Relaxed structures: amorphous Hf60Al16Zr16La8 oxide

A learned potential made each cell by melting and quenching, and DFT then relaxed it at 0 K.

A cell of the glass, with its volume free (Al5Hf21La3O66Zr6), relaxed in r2SCAN+rVV10:
101
Lattice="10.8767 0 0 0 10.8767 0 0 0 10.8767" pbc="T T T"
La 6.36 8.504 0.049
O 0.061 3.247 0.338
O 6.007 2.586 0.45
O 10.601 5.955 0.468
La 3.744 6.092 0.646
O 2.915 9.842 0.607
O 8.55 9.192 0.686
Hf 3.989 2.398 0.856
O 5.705 10.644 0.918
O 0.03 10.548 1.009
Hf 7.045 4.287 1.152
Hf 9.223 7.404 1.253
Al 10.083 4.525 1.37
Hf 1.291 9.041 1.447
Hf 10.255 1.501 1.498
O 8.909 3.175 1.82
O 8.54 5.558 1.773
O 4.872 8.219 1.807
O 3.569 3.961 1.969
O 2.076 7.113 2.131
O 5.543 5.598 2.299
O 4.06 1.264 2.437
Hf 4.273 10.178 2.436
O 10.557 7.966 2.684
O 0.831 1.872 2.752
O 0.363 4.719 2.762
O 7.57 7.753 2.858
O 8.934 1.016 2.986
O 6.616 3.478 3.013
O 2.193 9.772 3.109
Al 8.245 2.766 3.463
Zr 0.776 6.517 3.545
Hf 5.54 7.282 3.473
Hf 4.726 4.057 3.636
O 6.082 10.428 3.954
Zr 0.839 3.136 4.209
O 4.297 8.796 4.295
Zr 7.945 0.011 4.389
O 9.586 3.413 4.469
Al 8.206 7.62 4.506
O 2.874 3.418 4.551
O 4.506 5.831 4.572
O 7.421 1.966 4.797
O 3.459 0.36 5.092
O 8.881 9.165 5.075
Hf 2.452 9.428 5.099
O 9.553 6.689 5.183
O 6.668 7.107 5.197
O 1.399 7.624 5.184
O 0.57 4.962 5.416
O 5.142 3.529 5.646
O 1.12 1.979 5.9
O 7.443 4.631 5.92
Hf 5.254 10.404 5.901
Hf 3.296 2.138 6.143
Hf 9.422 4.667 6.081
O 0.656 10 6.107
Hf 5.691 5.58 6.307
O 7.44 0.26 6.381
Hf 10.445 8.305 6.362
Hf 6.852 2.531 6.646
O 5.121 1.32 6.808
O 3.662 9.271 6.794
La 2.039 5.654 7.026
O 8.873 2.99 7.148
O 4.053 6.559 7.064
O 6.31 9.206 7.185
Hf 0.56 0.711 7.463
O 2.564 0.88 7.748
O 3.055 3.492 7.743
Al 7.917 10.017 7.699
O 0.644 7.403 7.791
O 6.404 6.756 7.926
O 9.255 8.794 7.901
O 9.391 5.54 8.014
O 5.871 4.125 8.08
Hf 4.807 8.15 8.055
O 9.48 0.407 8.157
O 7.158 1.837 8.649
O 0.242 2.477 8.566
Al 4.443 3.398 8.852
Hf 9.071 2.386 9.093
Zr 7.46 5.514 9.087
O 0.909 10.459 9.195
O 1.176 5.252 9.255
O 4.817 10.085 9.297
Hf 10.524 6.626 9.406
O 7.506 10.132 9.44
Zr 2.922 0.055 9.602
O 4.453 1.724 9.565
Hf 1.488 3.357 9.818
O 4.302 7.514 9.851
Hf 6.18 0.749 10.067
O 8.511 6.966 10.113
Zr 9.734 10.047 10.058
O 8.265 3.931 10.182
O 3.517 4.043 10.236
O 9.107 1.088 10.664
O 6.22 5.628 10.695
O 0.007 8.297 10.67
O 2.286 1.67 10.77

A cell of the glass, with its volume free (Al6Hf21La2O64Zr5), relaxed in r2SCAN+rVV10:
98
Lattice="10.5761 0 0 0 10.5761 0 0 0 10.5761" pbc="T T T"
Hf 1.135 9.725 0.046
O 6.249 1.067 0.081
O 4.334 6.961 0.42
O 8.713 0.876 0.451
Hf 4.389 0.603 0.823
Hf 8.829 7.182 0.803
O 6.219 3.527 0.926
O 10.552 3.624 0.85
Zr 5.928 5.559 0.859
O 0.495 0.736 1.143
Hf 2.459 6.212 1.078
O 8.514 5.1 1.332
O 10.109 8.896 1.359
O 2.932 2.149 1.534
O 2.712 10.139 1.58
Zr 7.175 1.852 1.768
Al 9.419 10.553 1.85
O 0.344 6.312 1.909
O 7.124 7.251 1.883
O 3.804 4.97 1.965
O 5.16 9.603 2.008
O 7.691 10.486 2.453
O 5.283 1.635 2.561
Zr 9.918 4.356 2.645
O 2.566 7.188 2.9
Hf 1.361 0.929 2.972
Hf 3.954 3.147 3.049
O 8.478 2.807 3.074
Hf 6.75 8.819 3.062
Hf 3.542 8.969 3.12
Zr 0.388 7.817 3.344
O 9.997 0.494 3.47
O 0.525 2.859 3.555
O 5.545 4.457 3.659
O 5.119 7.61 3.68
O 9.031 8.409 3.744
O 1.533 9.498 3.652
O 2.835 1.676 4.142
O 9.271 5.49 4.147
O 2.568 4.498 4.216
Hf 4.012 5.948 4.158
O 4.129 9.915 4.726
Hf 9.527 2.086 4.788
O 6.866 9.295 5.033
O 0.611 7.025 5.134
O 4.238 3.073 5.295
O 3.192 7.37 5.436
O 6.2 1.612 5.507
Hf 6.157 3.731 5.549
Hf 4.254 1.068 5.634
Hf 8.859 9.19 5.621
O 0.697 1.428 5.718
Hf 1.997 3.206 5.741
O 8.604 0.632 5.871
O 8.148 3.298 5.853
O 5.097 5.613 5.904
Hf 9.788 5.736 6.022
O 0.025 3.817 6.163
La 5.191 8.331 6.356
O 0.227 9.29 6.384
O 8.609 7.4 6.465
Hf 1.78 7.853 6.712
Al 6.954 0.554 6.765
O 2.803 1.513 7.067
O 5.132 0.119 7.28
O 2.725 4.332 7.273
Hf 0.931 0.317 7.402
O 2.642 9.568 7.42
O 0.616 6.456 7.55
O 7.65 9.562 7.546
O 5.766 3.681 7.551
O 8.539 5.238 7.618
Hf 8.901 3.148 7.814
Hf 4.39 5.293 7.865
O 5.974 6.919 8.004
O 7.385 1.574 8.185
O 3.38 7.148 8.17
O 10.001 1.435 8.27
Hf 7.857 7.091 8.398
Al 3.666 0.322 8.454
O 10.479 3.955 8.915
Al 0.645 5.553 8.993
O 10.458 9.665 9.057
Zr 8.594 10.542 9.228
O 1.97 0.503 9.331
O 4.153 1.785 9.542
Hf 5.996 2.838 9.476
O 8.026 3.477 9.627
O 4.964 4.679 9.714
Al 3.705 8.009 9.712
O 4.182 9.697 9.765
O 9.819 6.171 9.901
O 8.249 8.533 9.921
O 1.999 5.169 10.028
La 1.689 2.728 10.119
O 7.252 6.202 10.132
Al 9.302 4.414 10.404
O 2.051 7.931 10.495

A cell of the glass, with its volume free (Al5Hf20La3O64Zr6), relaxed in r2SCAN+rVV10:
98
Lattice="10.6534 0 0 0 10.6534 0 0 0 10.6534" pbc="T T T"
O 4.247 0.825 0.067
Hf 8.098 1.099 0.228
O 4.689 3.969 0.273
Hf 5.251 6.701 0.371
Hf 2.157 7.748 0.495
Hf 5.293 9.815 0.482
O 0.651 9.212 0.688
O 9.264 6.743 1.044
O 10.345 3.711 1.099
O 6.451 8.281 1.235
Hf 5.09 2.26 1.329
O 1.286 5.971 1.31
Hf 2.899 4.555 1.358
La 8.124 4.22 1.535
O 3.829 8.738 1.496
O 8.868 9.57 1.562
O 0.677 0.876 1.681
O 6.597 5.927 1.679
O 6.341 0.521 1.782
O 8.683 1.663 2.058
O 4.106 5.991 2.121
O 3.346 2.679 2.159
Hf 7.919 7.453 2.375
O 1.687 7.97 2.544
Hf 0.393 9.7 2.663
Zr 0.058 2.53 2.774
O 5.974 3.469 2.756
O 1.524 4.294 3.095
Hf 7.975 0.056 3.24
Hf 0.859 6.249 3.423
O 10.03 7.789 3.532
O 9.267 3.704 3.56
Zr 5.661 5.376 3.593
O 7.834 5.891 3.699
Hf 3.353 8.38 3.703
O 5.334 7.514 3.909
O 7.718 8.761 3.914
O 9.815 0.044 3.984
O 1.967 9.971 3.959
O 0.97 1.957 4.466
La 3.069 2.972 4.492
O 4.02 5.055 4.714
O 2.342 6.889 4.652
O 6.57 0.184 4.768
O 10.372 5.746 5.089
Hf 8.445 4.505 5.205
Zr 6.117 8.762 5.306
O 6.412 4.54 5.378
O 4.115 9.114 5.473
Hf 9.394 7.766 5.576
Hf 1.154 0.282 5.702
O 8.124 2.458 5.701
O 2.957 1.214 5.897
Al 6.787 1.388 6.023
Al 3.126 5.892 6.039
O 0.246 9.05 6.106
O 5.267 2.266 6.227
O 8.042 6.339 6.327
O 1.917 4.59 6.378
O 8.003 9.02 6.446
Al 5.563 3.962 6.835
Al 0.283 5.239 6.826
O 10.604 1.225 7.026
O 9.503 4.167 7.008
O 2.636 7.227 7.237
O 5.78 7.977 7.183
O 4.25 5.105 7.277
O 10.318 6.899 7.302
O 2.281 10.076 7.433
O 7.526 0.8 7.552
Hf 3.92 1.297 7.591
Hf 9.074 2.196 7.587
Hf 3.912 8.681 7.861
O 5.129 10.392 7.856
O 6.965 3.94 7.985
Hf 0.927 8.383 7.965
Zr 7.045 9.371 8.198
Zr 7.955 5.844 8.328
O 2.286 2.174 8.428
O 4.674 3.016 8.506
Zr 2.723 4.153 8.512
O 0.832 4.903 8.511
O 10.28 9.604 8.983
O 8.107 7.791 9.122
Al 5.901 3.838 9.527
O 2.499 8.848 9.453
O 9.469 1.69 9.602
O 6.255 5.634 9.629
O 5.137 8.406 9.631
O 8.963 4.892 9.729
O 0.464 7.204 9.81
La 1.141 0.669 9.933
O 7.142 10.236 10.062
O 3.333 6.24 10.33
O 1.931 3.877 10.412
Hf 0.183 5.138 10.388
Hf 9.56 8.413 10.49
O 6.84 2.651 10.6

A cell of the glass, with its volume free (Al5Hf21La3O64Zr5), relaxed in r2SCAN+rVV10:
98
Lattice="10.6066 0 0 0 10.6066 0 0 0 10.6066" pbc="T T T"
O 1.554 4.119 0.053
O 5.718 6.719 0.136
O 9.894 9.292 0.097
O 4.633 9.927 0.062
Hf 3.434 3.371 0.428
O 2.218 9.073 0.385
Al 9.114 0.219 0.556
Zr 5.802 0.961 0.708
O 2.139 1.611 0.7
O 7.432 10.328 0.679
O 9.705 3.608 0.895
O 5.396 2.992 1.028
O 7.403 4.7 1.123
O 3.433 5.424 1.208
O 0.504 6.797 1.165
Hf 9.179 5.757 1.25
O 7.621 2.098 1.503
Al 3.634 9.552 1.521
O 10.271 0.799 1.769
O 8.302 7.506 1.785
Hf 0.498 8.718 1.83
Zr 5.052 6.34 2.002
O 4.31 0.51 2.298
Al 6.647 3.528 2.308
O 4.164 8.157 2.351
O 3.159 3.162 2.524
Hf 9.493 2.446 2.654
O 2.174 9.829 2.679
Hf 2.093 1.368 2.895
La 1.592 5.174 3.144
O 9.8 5.444 3.149
O 0.721 2.865 3.191
O 5.396 4.576 3.161
O 6.39 9.781 3.22
O 9.722 9.23 3.337
O 6.336 6.879 3.537
O 1.221 7.601 3.501
O 8.051 3.696 3.551
Hf 7.746 8.377 3.554
O 5.939 2.271 3.726
Al 4.329 3.179 3.854
O 3.672 6.389 3.997
Hf 2.958 8.259 4.084
Hf 5.25 0.359 4.267
O 8.874 1.363 4.357
O 3.456 1.619 4.504
O 1.145 0.543 4.587
Hf 8.949 5.289 4.956
Hf 5.37 5.769 5.104
Hf 9.914 10.339 5.078
Hf 7.487 2.622 5.243
O 3.984 4.163 5.246
O 8.235 7.148 5.197
O 3.968 9.736 5.208
O 7.923 9.697 5.321
O 0.417 5.441 5.369
O 6.972 4.594 5.623
O 1.651 3.163 5.96
O 9.227 3.413 5.983
O 5.577 7.693 6.016
O 6.199 1.29 6.103
O 2.491 7.796 6.088
Hf 2.078 1.27 6.298
O 10.193 8.697 6.361
Hf 0.697 7.049 6.65
Zr 7.428 8.416 6.773
O 0.205 0.477 6.891
O 4.716 5.502 7.067
Hf 4.11 8.578 7.147
O 3.848 2.175 7.167
Hf 0.141 3.99 7.164
Hf 3.244 4.089 7.185
O 9.514 5.827 7.172
O 1.652 5.408 7.695
O 5.812 9.654 7.71
O 3.204 10.39 7.839
Zr 5.323 1.026 7.99
O 7.123 6.849 8.182
O 1.397 2.746 8.306
O 8.437 9.339 8.314
Hf 10.39 9.652 8.396
Al 8.437 5.529 8.539
O 0.856 7.97 8.493
O 4.004 7.41 8.73
O 9.534 3.839 8.882
O 7.019 4.453 8.94
Hf 5.423 5.808 8.933
O 3.926 4.426 9.245
O 0.874 0.424 9.413
O 6.631 1.664 9.392
Hf 2.765 0.11 9.827
O 4.142 1.637 9.799
O 9.205 1.488 9.946
La 2.045 6.445 9.978
O 9.031 6.355 9.958
Zr 0.452 2.483 10.084
Hf 7.939 3.13 10.217
La 7.483 8.276 10.264

A cell of the glass, with its volume free (Al6Hf20La2O64Zr6), relaxed in r2SCAN+rVV10:
98
Lattice="10.7646 0 0 0 10.7646 0 0 0 10.7646" pbc="T T T"
O 9.812 5.873 0.041
O 4.228 8.165 0.053
O 3.881 2.571 0.333
Hf 6.069 2.466 0.426
O 7.466 3.75 0.796
O 1.728 5.005 0.768
O 1.53 10.009 1.108
Hf 2.479 1.247 1.25
O 10.044 3.721 1.434
Hf 3.445 4.382 1.36
Zr 4.751 9.707 1.517
O 8.22 10.05 1.586
O 5.992 0.998 1.821
Zr 0.188 5.61 1.756
O 6.479 6.752 1.83
Hf 8.213 7.884 1.916
Hf 10.28 10.58 1.866
O 10.27 8.493 1.989
O 0.699 1.474 2.124
O 5.346 3.674 2.188
Al 1.54 8.757 2.399
O 3.729 0.4 2.56
O 2.847 2.851 2.691
O 3.301 8.556 2.652
O 9.243 6.41 2.899
O 3.646 5.634 2.977
O 9.242 1.066 3.192
O 5.982 9.471 3.193
Zr 7.385 0.294 3.33
O 1.221 7.152 3.26
Hf 10.508 2.667 3.399
Hf 5.695 5.318 3.415
Hf 4.634 2.093 3.466
O 0.12 4.629 3.636
O 0.684 9.8 3.633
O 8.295 8.607 3.863
O 6.604 1.969 4.114
O 7.456 4.996 4.199
Hf 3.156 7.192 4.242
Hf 10.238 8.092 4.215
Al 9.235 5.183 4.294
O 5.22 7.07 4.533
O 4.978 3.862 4.748
O 0.602 2.117 5.119
O 9.083 3.437 5.078
Hf 6.399 8.649 5.079
O 3.743 1.283 5.182
O 7.505 10.491 5.33
O 9.905 6.421 5.416
O 2.445 8.605 5.618
Hf 6.95 3.354 5.694
O 10.253 9.17 5.898
La 1.428 10.734 5.945
La 2.653 3.735 5.992
O 2.768 6.152 5.995
Al 4.814 0.579 6.388
O 5.204 9.6 6.354
O 7.634 8.035 6.555
O 5.98 1.821 6.717
O 6.57 5.028 6.719
Hf 10.108 2.77 6.846
O 0.441 4.43 6.83
Hf 8.683 9.872 6.89
Al 10.646 6.047 6.964
Al 2.432 7.558 7.07
O 9.921 0.719 7.261
O 8.09 2.784 7.385
O 1.515 1.824 7.587
Hf 7.315 6.379 7.811
O 0.863 7.211 7.834
O 3.992 0.392 7.948
O 3.482 3.68 7.975
O 9.326 6.188 8.132
Al 6.91 1.714 8.309
O 7.055 10.585 8.275
O 3.348 8.365 8.353
O 5.969 7.63 8.703
O 9.257 9.193 8.729
Zr 5.081 9.481 8.812
O 1.238 10.031 8.779
Hf 3.42 2.086 9.003
O 10.075 2.894 9.028
Hf 0.284 1.025 9.104
O 5.493 2.249 9.255
O 7.271 5.517 9.636
Hf 10.122 7.493 9.556
O 7.687 1.529 10.065
Hf 2.327 9.013 10.071
O 1.712 1.805 10.212
Hf 8.081 10.214 10.173
Zr 9.008 4.021 10.44
Zr 5.832 6.651 10.597
O 6.161 9.713 10.632
O 3.656 10.627 10.592
O 9.978 0.2 10.675
O 4.635 5.198 10.748
O 0.994 7.687 10.679
O 8.372 8.054 10.677

A cell of the glass, with its volume free (Al6Hf21La4O67Zr5), relaxed in r2SCAN+rVV10:
103
Lattice="11.0503 0 0 0 11.0503 0 0 0 11.0503" pbc="T T T"
O 8.815 7.099 0.12
Hf 7.938 9.588 0.225
O 1.615 0.481 0.535
Hf 7.786 5.021 0.51
Hf 5.095 6.73 0.526
Hf 4.641 10.042 0.505
Al 9.003 1.837 0.627
Hf 5.347 2.887 0.633
O 0.047 7.666 0.746
Hf 0.69 9.595 0.703
O 3.45 3.51 0.81
O 6.195 8.614 0.986
O 3.088 6.116 1.081
O 8.392 0.345 1.297
O 10.656 2.178 1.325
O 5.757 4.84 1.327
O 7.883 3.001 1.438
Al 11.025 3.899 1.433
O 9.789 5.132 1.365
O 2.497 8.95 1.386
Al 0.895 1.079 2.036
O 7.644 6.215 2.229
Hf 9.566 7.086 2.158
O 8.692 8.914 2.185
O 0.073 10.595 2.418
O 5.422 2.308 2.535
O 4.64 10.317 2.491
O 4.805 6.992 2.692
Zr 2.571 7.362 2.667
O 0.885 4.075 2.877
O 0.529 6.976 2.98
O 2.128 1.32 3.226
Hf 9.24 10.693 3.227
La 3.105 3.418 3.318
Hf 7.31 1.969 3.383
Zr 6.044 5.418 3.404
La 6.413 8.702 3.445
O 7.24 10.933 3.593
O 9.223 1.532 3.807
O 2.453 5.774 4.239
Hf 0.357 5.45 4.323
O 9.551 6.65 4.292
O 7.238 3.892 4.448
O 2.798 8.496 4.413
La 3.68 10.898 4.43
O 4.759 4.483 4.634
O 6.884 6.611 4.693
O 9.855 4.258 4.945
O 9.237 9.594 4.927
O 6.373 1.533 5.181
O 5.497 9.485 5.441
O 3.718 2.313 5.54
Hf 8.279 5.444 5.648
Hf 5.619 3.194 5.903
O 0.627 6.696 5.931
Zr 2.721 7.013 5.907
Hf 10.124 8.046 5.884
O 4.713 6.903 6.149
O 0.988 3.537 6.276
La 7.526 10.938 6.356
Al 10.318 3.523 6.478
O 8.567 7.242 6.801
Al 5.204 8.552 6.982
O 6.792 4.707 7.096
O 0.085 9.162 7.098
Zr 2.747 3.167 7.247
O 2.949 5.348 7.216
O 9.42 2.25 7.29
O 9.254 4.67 7.341
O 3.368 8.444 7.503
O 4.702 3.635 7.654
Hf 4.933 5.667 7.802
O 5.768 10.106 7.813
O 6.706 1.795 7.944
O 3.548 1.233 8.044
O 6.131 7.388 8.069
O 9.178 10.836 8.082
Al 9.968 1.237 8.602
Hf 7.994 3.421 8.578
O 0.6 1.001 8.829
Hf 5.324 0.615 8.892
Hf 7.967 7.001 8.945
O 10.103 7.293 8.852
Hf 10.239 9.33 8.88
O 2.383 3.198 9.292
Hf 2.717 8.345 9.355
O 8.125 8.901 9.365
O 4.241 5.745 9.724
O 1.078 9.377 9.75
Zr 2.333 1.116 9.752
O 8.879 5.002 9.777
O 1.61 6.613 9.752
O 3.484 10.352 9.781
O 9.087 2.085 9.912
O 6.688 3.537 10.198
Hf 10.671 6.224 10.43
O 6.644 6.273 10.366
Hf 2.605 4.86 10.532
O 4.238 8.231 10.6
O 6.338 10.708 10.564
O 4.481 1.322 10.732
O 9.938 10.051 10.823
O 0.658 4.482 10.983
